Relaxed structures from a DFT study of an adlayer of acac on Mo(321)

They can include metastable forms and reference structures, such as a clean host or a free molecule. Learned potentials proposed many of the starting structures, and made any amorphous part.

A slab (C35H49Mo99O14), relaxed in rev-vdW-DF2 with the first 45 atoms held:
197
Lattice="13.6343 0 0 -5.9991 12.2436 0 0 0 30" pbc="T T F"
Mo 0 0 6
Mo 2.363 1.36 6
Mo 4.727 2.721 6
Mo 7.09 4.081 6
Mo 9.453 5.442 6
Mo -1.818 6.802 6
Mo 0.545 8.162 6
Mo 2.909 9.523 6
Mo 5.272 10.883 6
Mo 9.271 0.291 6.841
Mo 11.635 1.652 6.841
Mo 0.364 3.012 6.841
Mo 2.727 4.373 6.841
Mo 5.09 5.733 6.841
Mo 7.453 7.093 6.841
Mo -3.818 8.454 6.841
Mo -1.454 9.814 6.841
Mo 0.909 11.175 6.841
Mo 4.908 0.583 7.683
Mo 7.272 1.943 7.683
Mo 9.635 3.304 7.683
Mo -1.636 4.664 7.683
Mo 0.727 6.025 7.683
Mo 3.09 7.385 7.683
Mo 5.454 8.745 7.683
Mo 7.817 10.106 7.683
Mo -3.454 11.466 7.683
Mo 0.545 0.875 8.525
Mo 2.909 2.235 8.525
Mo 5.272 3.595 8.525
Mo 7.635 4.956 8.525
Mo 9.998 6.316 8.525
Mo -1.272 7.677 8.525
Mo 1.091 9.037 8.525
Mo 3.454 10.397 8.525
Mo 5.817 11.758 8.525
Mo 9.817 1.166 9.366
Mo 12.18 2.526 9.366
Mo 0.909 3.887 9.366
Mo 3.272 5.247 9.366
Mo 5.636 6.608 9.366
Mo 7.999 7.968 9.366
Mo -3.272 9.328 9.366
Mo -0.909 10.689 9.366
Mo 1.454 12.049 9.366
Mo 3.089 0.114 10.217
Mo 5.448 1.488 10.213
Mo 7.821 2.841 10.213
Mo 10.191 4.201 10.222
Mo -1.092 5.552 10.221
Mo 1.265 6.92 10.215
Mo 3.64 8.286 10.221
Mo 6.013 9.638 10.224
Mo -5.261 10.993 10.222
Mo 12.401 0.414 11.021
Mo 1.118 1.77 11.042
Mo 3.459 3.133 11.044
Mo 8.212 5.853 11.04
Mo -0.706 8.557 11.04
Mo 5.827 4.513 11.078
Mo -3.059 7.218 11.059
Mo 1.654 9.941 11.05
Mo 4.018 11.298 11.08
Mo 7.986 0.698 11.898
Mo 10.352 2.072 11.902
Mo -0.893 3.421 11.921
Mo 1.429 4.768 11.865
Mo 3.777 6.15 11.885
Mo 6.18 7.507 11.911
Mo 8.551 8.857 11.925
Mo -2.707 10.22 11.908
Mo -0.37 11.562 11.854
Mo 6.01 2.33 12.73
Mo 1.821 7.837 12.741
Mo 3.644 0.974 12.789
Mo 8.357 3.706 12.759
Mo 10.771 5.034 12.793
Mo -0.505 6.414 12.813
Mo 4.196 9.152 12.784
Mo 6.579 10.483 12.774
Mo -4.705 11.844 12.778
Mo 12.916 1.261 13.444
Mo 6.347 5.336 13.438
Mo 4.595 12.156 13.404
Mo 1.676 2.693 13.522
Mo 3.905 4.026 13.49
Mo 8.722 6.688 13.462
Mo -2.52 8.079 13.506
Mo -0.138 9.512 13.482
Mo 2.229 10.802 13.647
Mo 6.068 0.258 14.245
Mo 8.489 1.587 14.335
Mo 10.873 2.807 14.304
Mo 4.336 7.02 14.322
Mo -4.515 9.635 14.323
Mo -0.303 4.279 14.443
Mo 1.893 5.67 14.373
Mo 6.735 8.212 14.398
Mo -2.179 11.133 14.383
O 5.015 5.039 15.136
O 3.407 12.059 15.133
O 12.202 1.58 15.449
O 1.075 2.93 15.525
O 8.005 6.811 15.473
O -0.622 10.154 15.455
O -3.141 8.429 15.572
H 4.765 10.024 15.715
O 2.791 6.811 15.796
O 7.03 1.117 15.888
C 2.869 11.005 15.917
O 9.718 2.517 16.086
O 5.519 7.758 16.097
O 7.953 9.525 16.108
H 1.528 9.064 16.206
H 0.49 0.212 16.262
H 3.373 2.244 16.334
O -1.105 4.295 16.423
H 8.683 4.266 16.376
C 4.753 4.535 16.377
H 9.944 5.457 16.373
H 0.317 7.832 16.381
O -2.948 11.23 16.367
H 5.575 2.582 16.509
H -1.678 6.576 16.517
C 3.974 10.15 16.465
H 6.855 11.28 16.492
C 12.181 1.016 16.617
H 6.764 3.862 16.575
C 2.489 5.673 16.603
C 7.962 6.222 16.63
H 2.427 0.833 16.742
H 3.605 9.154 16.726
C -0.408 9.774 16.686
C 1.345 2.656 16.761
C -3.18 8.076 16.82
C 0.664 8.779 16.825
C 13.222 0.007 16.856
C 5.756 3.589 16.908
C 8.995 5.201 16.865
C 7.134 0.282 16.975
C 2.582 1.886 17.011
C 3.591 4.832 17.012
C 1.964 11.459 16.969
C 10.018 2.018 17.269
C -2.137 7.146 17.336
C 5.766 7.181 17.262
C 8.288 9.202 17.336
H 0.513 6.163 17.432
H 4.406 10.621 17.374
C 11.167 1.293 17.538
C 6.925 6.47 17.535
C -2.426 10.93 17.52
C -0.691 3.822 17.557
C 1.546 5.991 17.75
C -4.179 8.537 17.684
C -1.236 10.221 17.708
H 5.196 0.687 17.801
C 0.466 3.061 17.762
H 9.133 5.009 17.938
H 3.737 7.384 17.916
H -1.355 7.706 17.868
H 0.951 8.621 17.871
H 1.971 10.852 17.878
H 7.456 12.174 17.925
H 8.109 2.671 18.005
H 5.719 3.556 18.006
H 3.472 4.344 17.984
C 6.245 0.625 18.131
H 2.902 1.959 18.059
H -2.581 6.454 18.057
H 6.335 9.785 18.052
H 1.884 6.881 18.307
C 4.743 7.393 18.34
C 9.052 2.277 18.39
C 7.327 9.544 18.446
H 11.275 0.872 18.54
H 11.099 4.358 18.525
H 1.541 5.151 18.452
H 7.008 6.007 18.521
H -4.186 11.685 18.515
H 6.497 1.593 18.581
H 9.562 8.255 18.735
H -0.969 9.947 18.731
H 0.704 2.774 18.788
C -1.485 4.191 18.784
H 4.887 8.378 18.815
C -3.165 11.379 18.759
H 0.321 12.096 18.906
H 8.862 1.355 18.957
H 7.687 10.415 19.017
H 9.472 3.016 19.093
H 4.821 6.62 19.116
H -1.085 5.124 19.217
H 7.249 8.708 19.154
H -2.65 12.239 19.219
H -3.193 10.574 19.508
H -1.417 3.407 19.55

A slab (C40H56Mo99O16), relaxed in rev-vdW-DF2 with the first 45 atoms held:
211
Lattice="13.6343 0 0 -5.9991 12.2436 0 0 0 30" pbc="T T F"
Mo 0 0 6
Mo 2.363 1.36 6
Mo 4.727 2.721 6
Mo 7.09 4.081 6
Mo 9.453 5.442 6
Mo -1.818 6.802 6
Mo 0.545 8.162 6
Mo 2.909 9.523 6
Mo 5.272 10.883 6
Mo 9.271 0.291 6.841
Mo 11.635 1.652 6.841
Mo 0.364 3.012 6.841
Mo 2.727 4.373 6.841
Mo 5.09 5.733 6.841
Mo 7.453 7.093 6.841
Mo -3.818 8.454 6.841
Mo -1.454 9.814 6.841
Mo 0.909 11.175 6.841
Mo 4.908 0.583 7.683
Mo 7.272 1.943 7.683
Mo 9.635 3.304 7.683
Mo -1.636 4.664 7.683
Mo 0.727 6.025 7.683
Mo 3.09 7.385 7.683
Mo 5.454 8.745 7.683
Mo 7.817 10.106 7.683
Mo -3.454 11.466 7.683
Mo 0.545 0.875 8.525
Mo 2.909 2.235 8.525
Mo 5.272 3.595 8.525
Mo 7.635 4.956 8.525
Mo 9.998 6.316 8.525
Mo -1.272 7.677 8.525
Mo 1.091 9.037 8.525
Mo 3.454 10.397 8.525
Mo 5.817 11.758 8.525
Mo 9.817 1.166 9.366
Mo 12.18 2.526 9.366
Mo 0.909 3.887 9.366
Mo 3.272 5.247 9.366
Mo 5.636 6.608 9.366
Mo 7.999 7.968 9.366
Mo -3.272 9.328 9.366
Mo -0.909 10.689 9.366
Mo 1.454 12.049 9.366
Mo 3.086 0.111 10.222
Mo 5.45 1.48 10.206
Mo 7.812 2.841 10.202
Mo 10.193 4.203 10.209
Mo -1.084 5.56 10.212
Mo 1.285 6.917 10.233
Mo 3.635 8.283 10.237
Mo 6.007 9.639 10.227
Mo -5.262 10.995 10.231
Mo 12.416 0.419 11.029
Mo 3.468 3.126 11.035
Mo 5.826 4.502 11.042
Mo 8.199 5.842 11.028
Mo -3.063 7.212 11.022
Mo -0.687 8.566 11.034
Mo 1.654 9.938 11.048
Mo 1.114 1.772 11.056
Mo 4.021 11.299 11.067
Mo 7.987 0.722 11.886
Mo 10.353 2.092 11.882
Mo -0.917 3.44 11.928
Mo 1.453 4.788 11.899
Mo 3.804 6.144 11.936
Mo 6.187 7.493 11.887
Mo 8.545 8.849 11.9
Mo -2.706 10.21 11.915
Mo -0.373 11.567 11.864
Mo 6.009 2.344 12.731
Mo 3.653 0.963 12.779
Mo 8.387 3.736 12.751
Mo 10.766 5.069 12.77
Mo -0.506 6.448 12.772
Mo 1.859 7.771 12.828
Mo 4.213 9.137 12.784
Mo 6.592 10.46 12.79
Mo -4.652 11.813 12.831
Mo 12.868 1.278 13.443
Mo 8.732 6.721 13.428
Mo -2.498 8.082 13.441
Mo 4.578 12.194 13.36
Mo 1.618 2.612 13.469
Mo 3.969 3.988 13.454
Mo 6.354 5.336 13.497
Mo -0.135 9.513 13.497
Mo 2.179 10.835 13.579
Mo 6.07 0.266 14.28
Mo 8.542 1.643 14.302
Mo -0.323 4.259 14.339
Mo 10.828 2.862 14.424
Mo 1.931 5.557 14.445
Mo 4.47 6.968 14.369
Mo 6.733 8.315 14.405
Mo -4.454 9.706 14.372
Mo -2.025 11.151 14.533
O 3.398 12.082 15.056
O 11.972 1.326 15.379
O 3.299 4.236 15.433
O 8.225 7.182 15.412
O -2.98 8.512 15.428
O 0.75 2.726 15.483
O -0.581 9.876 15.523
H 4.584 9.894 15.497
H 6.179 10.946 15.481
O 5.761 5.554 15.582
C 2.793 11.015 15.795
O 7.066 1.234 15.857
H 3.647 1.618 15.864
H 8.53 4.659 15.872
H 1.589 8.766 15.858
H 10.056 5.456 16.016
H -0.928 7.225 15.984
H 5.12 2.529 16.08
O -1.572 4.218 16.092
H 7.585 11.726 16.085
H 1.694 0.474 16.237
O 3.505 7.125 16.235
O 9.708 2.604 16.297
C 3.842 10.075 16.281
C 6.544 11.543 16.349
C 11.794 0.534 16.416
O -4.884 10.028 16.412
C 4.136 2.354 16.534
C 9.09 5.352 16.529
O 1.162 5.573 16.518
O 6.208 8.543 16.507
H 3.423 9.105 16.52
H 6.959 3.472 16.62
C 3.33 3.579 16.565
C 8.347 6.608 16.581
C 0.557 2.236 16.672
H -2.078 6.146 16.686
C -2.701 8.173 16.66
C -0.124 9.634 16.716
O -2.336 11.534 16.695
C 5.677 5.214 16.834
C -1.657 7.147 16.805
C 1.018 8.718 16.798
H 0.73 7.668 16.914
C 2.005 11.544 16.899
C 7.28 0.435 16.953
C 1.354 1.068 17.096
H 4.346 10.48 17.177
H 6.453 10.933 17.246
C -1.278 3.785 17.31
C 10.918 0.874 17.43
C 10.016 1.929 17.381
C 6.495 4.099 17.39
C 3.885 6.819 17.445
H 4.235 1.921 17.533
H 9.206 4.9 17.512
H 2.245 1.405 17.635
C -0.334 2.814 17.574
C 2.584 4.01 17.647
C 1.612 5.016 17.599
C 6.716 8.112 17.61
H 1.641 9.01 17.64
C -4.398 9.689 17.556
C 4.873 5.898 17.739
C 7.717 7.138 17.693
C -3.36 8.77 17.723
H 0.765 0.45 17.775
H -1.167 7.22 17.783
C -0.674 10.253 17.828
H 2.085 10.994 17.84
C -1.73 11.161 17.774
H 5.853 3.485 18.03
H 7.274 4.521 18.04
H 5.525 0.841 18.071
C 6.607 0.861 18.21
H 10.947 0.27 18.34
H 10.58 4.467 18.357
H 6.872 1.878 18.506
C -1.976 4.403 18.493
H -0.292 2.423 18.593
H 8.558 3.028 18.559
H 2.763 3.527 18.611
H 2.148 7.449 18.577
C 3.232 7.523 18.609
H 3.487 8.593 18.598
C 9.331 2.265 18.682
H -1.623 5.425 18.672
H 7.971 6.733 18.674
H -3.06 8.487 18.732
H 7.594 10.532 18.687
H 4.991 5.61 18.786
H 5.557 9.519 18.796
H -0.235 10.024 18.8
C -4.967 10.363 18.779
C 1.012 5.398 18.937
H 0.383 6.293 18.864
C 6.143 8.6 18.924
H -4.511 11.348 18.909
H 6.864 0.176 19.029
H 3.175 0.343 19.026
H 8.885 1.361 19.117
C -2.155 11.724 19.123
H 0.404 4.574 19.329
H 5.489 7.832 19.347
H 10.067 2.63 19.412
H -1.769 3.817 19.398
H 3.578 7.097 19.56
H 1.807 5.581 19.672
H 6.937 8.767 19.659
H -4.762 9.777 19.686
H -2.664 10.948 19.71
H -1.275 12.024 19.706

A slab (C40H56Mo99O16), relaxed in rev-vdW-DF2 with the first 45 atoms held:
211
Lattice="13.6343 0 0 -5.9991 12.2436 0 0 0 30" pbc="T T F"
Mo 0 0 6
Mo 2.363 1.36 6
Mo 4.727 2.721 6
Mo 7.09 4.081 6
Mo 9.453 5.442 6
Mo -1.818 6.802 6
Mo 0.545 8.162 6
Mo 2.909 9.523 6
Mo 5.272 10.883 6
Mo 9.271 0.291 6.841
Mo 11.635 1.652 6.841
Mo 0.364 3.012 6.841
Mo 2.727 4.373 6.841
Mo 5.09 5.733 6.841
Mo 7.453 7.093 6.841
Mo -3.818 8.454 6.841
Mo -1.454 9.814 6.841
Mo 0.909 11.175 6.841
Mo 4.908 0.583 7.683
Mo 7.272 1.943 7.683
Mo 9.635 3.304 7.683
Mo -1.636 4.664 7.683
Mo 0.727 6.025 7.683
Mo 3.09 7.385 7.683
Mo 5.454 8.745 7.683
Mo 7.817 10.106 7.683
Mo -3.454 11.466 7.683
Mo 0.545 0.875 8.525
Mo 2.909 2.235 8.525
Mo 5.272 3.595 8.525
Mo 7.635 4.956 8.525
Mo 9.998 6.316 8.525
Mo -1.272 7.677 8.525
Mo 1.091 9.037 8.525
Mo 3.454 10.397 8.525
Mo 5.817 11.758 8.525
Mo 9.817 1.166 9.366
Mo 12.18 2.526 9.366
Mo 0.909 3.887 9.366
Mo 3.272 5.247 9.366
Mo 5.636 6.608 9.366
Mo 7.999 7.968 9.366
Mo -3.272 9.328 9.366
Mo -0.909 10.689 9.366
Mo 1.454 12.049 9.366
Mo 3.09 0.124 10.205
Mo 5.469 1.482 10.215
Mo 7.824 2.84 10.226
Mo 10.19 4.194 10.235
Mo -1.09 5.564 10.227
Mo 1.287 6.919 10.223
Mo 3.64 8.269 10.227
Mo 5.989 9.641 10.209
Mo -5.281 11.004 10.203
Mo 12.371 0.417 11.03
Mo 3.48 3.119 11.041
Mo 5.848 4.483 11.037
Mo -3.076 7.222 11.036
Mo 1.68 9.944 11.034
Mo 1.103 1.784 11.055
Mo 8.214 5.845 11.058
Mo -0.701 8.583 11.061
Mo 4.015 11.29 11.055
Mo 7.995 0.709 11.939
Mo 10.353 2.063 11.906
Mo -0.927 3.422 11.928
Mo 1.473 4.773 11.876
Mo 3.834 6.12 11.912
Mo 6.19 7.48 11.883
Mo 8.522 8.855 11.856
Mo -2.752 10.254 11.876
Mo -0.379 11.615 11.9
Mo -0.513 6.428 12.741
Mo 6.556 10.496 12.74
Mo -4.715 11.861 12.731
Mo 3.655 1.012 12.766
Mo 6.052 2.342 12.794
Mo 8.409 3.704 12.805
Mo 10.76 5.051 12.787
Mo 1.874 7.74 12.796
Mo 4.229 9.093 12.801
Mo -0.172 9.476 13.37
Mo 12.863 1.272 13.462
Mo 1.622 2.61 13.516
Mo 4.002 3.983 13.457
Mo 6.39 5.355 13.484
Mo 8.768 6.779 13.488
Mo -2.603 8.175 13.508
Mo 2.129 10.768 13.47
Mo 4.534 12.132 13.462
Mo -0.29 4.254 14.286
Mo 6.78 8.408 14.327
Mo -4.635 9.799 14.295
Mo -2.229 11.178 14.344
Mo 6.122 0.148 14.403
Mo 8.611 1.503 14.386
Mo 2.001 5.597 14.353
Mo 4.516 6.997 14.435
Mo 10.857 2.837 14.502
O -1.285 9.411 15.125
H -0.438 7.003 15.316
O 3.454 4.483 15.444
H 8.263 5.898 15.393
H 9.66 7.121 15.424
O 1.194 10.816 15.426
O 12.221 1.45 15.45
O 5.953 5.681 15.527
O 3.719 12.131 15.465
O 0.898 2.963 15.619
H 1.192 8.185 15.651
C -2.054 8.363 15.709
H 6.66 11.086 15.788
O -3.712 10.81 15.893
O -1.579 4.316 15.95
C 8.95 6.5 16.055
C -1.195 7.212 16.084
H 4.712 9.855 16.089
H -5.546 12.028 16.133
O 7.425 1.374 16.163
H 3.822 1.971 16.225
H 5.31 2.865 16.245
H 7.654 3.917 16.19
H -1.816 6.323 16.158
O -1.118 12.19 16.153
O 7.375 8.255 16.315
H 2.635 8.838 16.326
O 1.335 5.86 16.363
O 4.058 7.363 16.454
C 1.562 8.781 16.513
C 0.914 10.082 16.476
C 7.09 11.798 16.525
C 12.252 0.759 16.565
O 10.021 2.705 16.553
H 9.581 5.768 16.566
C 3.589 11.591 16.64
C 3.538 4.004 16.655
H 2.005 0.999 16.786
C 4.344 2.78 16.765
C 6.185 5.388 16.777
C -2.853 8.813 16.844
C 0.7 2.696 16.878
C 8.162 7.403 16.934
H -0.677 7.399 17.041
C -3.585 9.939 16.953
C 4.39 10.394 16.994
C 7.189 4.335 17.093
C -1.26 4.189 17.231
C 7.726 0.851 17.335
C -0.915 11.535 17.287
H 1.348 8.237 17.435
C -0.005 10.504 17.437
C 1.517 1.636 17.535
C 1.772 5.482 17.516
H 7.154 11.313 17.5
C 11.496 1.153 17.65
C 10.502 2.143 17.618
H 6.7 3.525 17.635
C 4.531 7.014 17.609
H 3.792 9.735 17.622
H 5.278 10.645 17.586
C 2.689 12.124 17.564
C -0.209 3.413 17.67
C 2.818 4.57 17.697
H -2.852 8.159 17.72
H 4.471 2.489 17.813
H 7.961 4.746 17.757
C 5.517 6.049 17.795
H 10.466 4.789 18.012
H 3.26 0.052 18.098
H -1.931 6.033 18.132
H 8.238 9.891 18.085
H 0.879 1.021 18.185
H 2.286 2.092 18.177
C -2.103 4.951 18.215
C -4.365 10.251 18.185
H 5.948 1.616 18.255
C 8.29 7.289 18.319
H -0.051 9.924 18.361
H -4.403 11.322 18.398
C -1.788 11.9 18.448
C 6.959 1.331 18.535
H 0.034 6.249 18.541
H 11.668 0.64 18.599
H 2.728 11.695 18.567
H -0.132 3.248 18.747
H 3.031 4.222 18.709
C 1.08 6.015 18.749
H 9 6.531 18.654
H 3.048 8.195 18.666
H 5.787 5.787 18.818
H 9.173 3.294 18.901
C 3.99 7.673 18.852
H 7.435 2.213 18.982
C 9.925 2.502 18.972
H 4.674 0.43 19.078
H 1.563 6.937 19.1
H -3.927 9.737 19.05
H -1.965 11.027 19.089
H -1.877 4.655 19.246
H 4.741 8.39 19.222
O 6.737 8.886 19.174
H 6.922 0.55 19.306
C 7.538 7.941 19.346
H 9.479 1.615 19.442
H 10.73 2.838 19.642
H 1.136 5.29 19.572
H 3.841 6.921 19.641
C 7.734 7.425 20.768
H 8.523 6.666 20.855
H 6.784 6.989 21.122
H 7.96 8.271 21.433

A slab (C40H56Mo99O16), relaxed in rev-vdW-DF2 with the first 45 atoms held:
211
Lattice="13.6343 0 0 -5.9991 12.2436 0 0 0 30" pbc="T T F"
Mo 0 0 6
Mo 2.363 1.36 6
Mo 4.727 2.721 6
Mo 7.09 4.081 6
Mo 9.453 5.442 6
Mo -1.818 6.802 6
Mo 0.545 8.162 6
Mo 2.909 9.523 6
Mo 5.272 10.883 6
Mo 9.271 0.291 6.841
Mo 11.635 1.652 6.841
Mo 0.364 3.012 6.841
Mo 2.727 4.373 6.841
Mo 5.09 5.733 6.841
Mo 7.453 7.093 6.841
Mo -3.818 8.454 6.841
Mo -1.454 9.814 6.841
Mo 0.909 11.175 6.841
Mo 4.908 0.583 7.683
Mo 7.272 1.943 7.683
Mo 9.635 3.304 7.683
Mo -1.636 4.664 7.683
Mo 0.727 6.025 7.683
Mo 3.09 7.385 7.683
Mo 5.454 8.745 7.683
Mo 7.817 10.106 7.683
Mo -3.454 11.466 7.683
Mo 0.545 0.875 8.525
Mo 2.909 2.235 8.525
Mo 5.272 3.595 8.525
Mo 7.635 4.956 8.525
Mo 9.998 6.316 8.525
Mo -1.272 7.677 8.525
Mo 1.091 9.037 8.525
Mo 3.454 10.397 8.525
Mo 5.817 11.758 8.525
Mo 9.817 1.166 9.366
Mo 12.18 2.526 9.366
Mo 0.909 3.887 9.366
Mo 3.272 5.247 9.366
Mo 5.636 6.608 9.366
Mo 7.999 7.968 9.366
Mo -3.272 9.328 9.366
Mo -0.909 10.689 9.366
Mo 1.454 12.049 9.366
Mo 3.088 0.121 10.203
Mo 5.464 1.484 10.211
Mo 7.82 2.838 10.214
Mo 10.192 4.194 10.233
Mo -1.09 5.559 10.231
Mo 1.288 6.917 10.235
Mo 3.64 8.27 10.229
Mo 5.994 9.635 10.216
Mo -5.279 11.002 10.206
Mo 12.378 0.409 11.027
Mo 1.103 1.78 11.042
Mo 3.475 3.124 11.031
Mo 5.845 4.496 11.043
Mo 8.212 5.835 11.035
Mo -3.072 7.216 11.035
Mo 1.68 9.942 11.03
Mo -0.702 8.575 11.066
Mo 4.021 11.292 11.05
Mo 7.989 0.721 11.926
Mo 10.355 2.065 11.897
Mo -0.918 3.421 11.934
Mo 1.463 4.766 11.88
Mo 3.829 6.128 11.935
Mo 6.198 7.485 11.888
Mo 8.533 8.845 11.861
Mo -2.739 10.242 11.879
Mo -0.379 11.614 11.891
Mo -4.707 11.864 12.732
Mo 3.658 1.01 12.76
Mo 6.037 2.351 12.771
Mo 8.399 3.725 12.781
Mo 10.769 5.046 12.814
Mo -0.522 6.421 12.77
Mo 1.876 7.726 12.81
Mo 4.236 9.112 12.806
Mo 6.556 10.465 12.783
Mo 12.879 1.261 13.443
Mo 4.01 3.994 13.442
Mo -0.172 9.464 13.364
Mo 2.133 10.796 13.443
Mo 4.525 12.141 13.446
Mo 1.633 2.609 13.499
Mo 6.406 5.37 13.506
Mo 8.764 6.792 13.456
Mo -2.546 8.102 13.56
Mo -4.613 9.822 14.249
Mo 8.568 1.556 14.348
Mo -2.198 11.154 14.329
Mo 6.111 0.139 14.408
Mo 10.843 2.819 14.444
Mo -0.243 4.25 14.364
Mo 1.962 5.556 14.404
Mo 4.561 7.05 14.421
Mo 6.775 8.382 14.483
O -1.345 9.332 15.083
O 9.675 0.025 15.436
O 12.218 1.501 15.423
O 3.5 4.492 15.412
O 8.341 7.303 15.446
H 1.285 8.233 15.403
O 1.245 10.86 15.391
H -0.256 7.021 15.522
O 1.017 2.835 15.59
O 5.975 5.71 15.579
H 3.857 1.96 15.842
C -1.998 8.256 15.769
H 6.638 11.132 15.823
H 9.09 4.911 15.889
O -3.666 10.754 15.883
H 5.378 2.784 16.028
H 2.733 8.913 16.033
H 4.582 9.988 15.983
O 7.369 1.481 16.149
H 10.487 5.923 16.075
H -5.55 12.075 16.079
O -1.267 4.387 16.193
O -1.06 12.116 16.237
C -0.992 7.288 16.287
C 1.686 8.779 16.296
O 3.987 7.39 16.398
C 1.006 10.047 16.398
C 12.261 0.832 16.549
C 4.399 2.655 16.514
O 10.081 2.796 16.512
H 7.424 3.788 16.472
O 1.462 5.809 16.515
C 7.096 11.871 16.512
H 2.234 0.797 16.648
C 3.628 3.898 16.576
C 9.536 5.665 16.559
H -1.484 6.365 16.568
C 8.652 6.827 16.618
C 3.511 11.717 16.6
O 6.568 8.812 16.675
C 0.916 2.508 16.844
C 6.074 5.436 16.847
C -2.827 8.741 16.861
C -3.518 9.895 16.947
C 4.295 10.513 16.906
H -0.476 7.699 17.174
H 1.559 8.135 17.163
C 7.671 0.97 17.328
C 6.937 4.318 17.298
C -0.785 11.44 17.337
C 1.758 1.418 17.416
C -0.895 4.111 17.415
C 0.121 10.395 17.407
H 5.214 10.775 17.436
C 8.631 -0.001 17.54
H 4.508 2.187 17.493
H 9.695 5.224 17.54
H 3.713 9.853 17.546
H 7.187 11.432 17.507
C 11.507 1.233 17.633
C 10.532 2.238 17.588
C 1.972 5.372 17.613
C 4.397 7.086 17.585
C 0.092 3.196 17.733
C 2.974 4.397 17.686
C 7.142 8.378 17.745
H 6.303 3.619 17.844
C 5.383 6.145 17.827
C 8.139 7.399 17.769
H -2.819 8.12 17.761
H 7.689 4.686 18.009
H 1.136 0.79 18.066
H 2.531 1.868 18.055
H 8.338 10.232 18.059
C -4.218 10.286 18.201
H 0.116 9.774 18.306
H 3.649 0.223 18.422
H 5.898 1.647 18.383
H 10.999 4.824 18.499
H -1.268 5.924 18.52
H -3.991 11.31 18.506
H 2.676 11.79 18.532
H 11.684 0.737 18.59
C 6.955 1.454 18.561
C -1.549 4.862 18.55
H 2.71 7.974 18.632
C -1.539 11.758 18.6
H 3.228 3.985 18.666
H 8.492 7.028 18.734
H 0.202 2.923 18.784
H 9.219 3.442 18.834
H 0.806 6.765 18.808
C 3.778 7.791 18.771
H 7.401 2.382 18.937
C 9.936 2.619 18.928
C 1.401 5.851 18.931
H 5.589 5.864 18.862
H 4.247 8.766 18.932
H -3.943 9.605 19.017
H 6.122 9.831 19.021
H -1.944 10.836 19.034
C 6.714 8.911 19.105
H 7.053 0.706 19.359
H 9.429 1.754 19.375
H 0.755 5.076 19.358
H -0.869 12.186 19.357
H -1.237 4.451 19.519
H 10.729 2.915 19.627
H 6.117 8.157 19.633
H 2.199 6.027 19.661
H 3.929 7.205 19.688
H 7.592 9.111 19.732
